Relaxed crystal structures

LiRhPb (Pnma), relaxed in r2SCAN:
{"group": "Pnma", "cell": {"a": 5.541, "b": 4.628, "c": 8.117}, "sites": [["Li", "4c", 0.0173, 0.25, 0.7438], ["Rh", "4c", 0.1937, 0.25, 0.4309], ["Pb", "4c", 0.201, 0.25, 0.091]]}

LiRhAs (P4/nmm), relaxed in r2SCAN:
{"group": "P4/nmm", "origin": 2, "cell": {"a": 3.956, "c": 6.15}, "sites": [["Rh", "2a", 0.75, 0.25, 0], ["As", "2c", 0.25, 0.25, 0.2401], ["Li", "2c", 0.25, 0.25, 0.6733]]}

LiRhHg (I4mm), relaxed in r2SCAN:
{"group": "I4mm", "cell": {"a": 3.236, "c": 8.814}, "sites": [["Rh", "2a", 0, 0, 0], ["Li", "2a", 0, 0, 0.3575], ["Hg", "2a", 0, 0, 0.6814]]}

LiRhGe (P4/nmm), relaxed in r2SCAN:
{"group": "P4/nmm", "origin": 2, "cell": {"a": 4.032, "c": 6.159}, "sites": [["Rh", "2a", 0.75, 0.25, 0], ["Ge", "2c", 0.25, 0.25, 0.2225], ["Li", "2c", 0.25, 0.25, 0.6715]]}

LiRhGe (Pnma), relaxed in r2SCAN:
{"group": "Pnma", "cell": {"a": 6.908, "b": 3.883, "c": 6.987}, "sites": [["Li", "4c", 0.0191, 0.25, 0.6631], ["Ge", "4c", 0.2927, 0.25, 0.3723], ["Rh", "4c", 0.1429, 0.25, 0.0628]]}

YRhPb (P-62m), relaxed in r2SCAN:
{"group": "P-62m", "cell": {"a": 7.755, "c": 3.764}, "sites": [["Y", "3f", 0.4017, 0, 0], ["Rh", "1a", 0, 0, 0], ["Rh", "2d", "1/3", "2/3", 0.5], ["Pb", "3g", 0.732, 0, 0.5]]}
